Relaxed structures from a DFT study of one Mn atom on free-standing monolayer h-BN with a divacancy

They can include metastable forms and reference structures, such as a clean host or a free molecule. Learned potentials proposed many of the starting structures, and made any amorphous part.

A slab (B35MnN35, net moment 3 μB), relaxed in r2SCAN+rVV10:
71
Lattice="14.9964 0 0 -7.4982 12.9873 0 0 0 14" pbc="T T F"
N 3.131 3.972 6.646
N 5.63 3.966 6.635
B 1.882 4.706 6.629
B 4.381 4.689 6.613
B 6.881 4.684 6.647
N -0.628 6.143 6.618
N 1.876 6.141 6.56
N 4.377 6.13 6.581
N 6.877 6.127 6.642
B 5.627 6.847 6.623
B -1.879 6.858 6.635
B 0.622 6.859 6.574
B 3.125 6.853 6.563
N -1.881 8.302 6.628
N 0.618 8.301 6.566
N 3.117 8.29 6.574
B -0.63 9.021 6.606
B 1.868 9.018 6.586
N -0.633 10.464 6.634
N 1.863 10.458 6.638
B 0.619 11.183 6.648
B 6.876 0.361 6.684
N 4.38 1.805 6.717
N 6.879 1.802 6.68
B 3.138 2.535 6.737
B 5.634 2.526 6.67
B 8.135 2.521 6.706
N 0.639 4.005 6.716
N 8.129 3.964 6.683
B -0.628 4.703 6.714
B 9.382 4.681 6.705
B 11.874 4.692 6.743
N -3.126 6.137 6.67
N 9.376 6.127 6.682
B 8.127 6.844 6.679
B 10.623 6.85 6.682
N -4.376 8.296 6.706
N 5.623 8.288 6.668
N 8.124 8.29 6.732
B -3.128 9.018 6.689
B 4.363 9.002 6.653
N 4.348 10.429 6.749
N -3.131 10.464 6.733
B -1.876 11.185 6.69
B 3.11 11.177 6.74
N -1.875 12.627 6.704
N 0.62 12.625 6.682
B 4.385 0.366 6.759
B 9.37 0.356 6.756
N 9.379 1.8 6.771
B 10.64 2.514 6.842
N -1.876 3.986 6.806
N 10.628 3.963 6.765
B 6.871 9.001 6.759
B 9.372 9.005 6.768
B -4.369 11.18 6.834
N 3.107 12.617 6.829
N 1.885 1.814 6.876
B 0.624 2.586 6.931
N 6.869 10.446 6.901
N -5.623 10.455 6.873
N -4.369 12.628 6.865
B 11.862 0.338 7.028
B 1.923 0.378 6.978
N 11.881 1.798 6.999
B 13.136 2.544 7.012
B 8.132 11.131 6.991
B 5.569 11.152 6.96
N -0.593 1.931 7.19
N 5.528 12.535 7.213
Mn 14.798 0.116 7.44
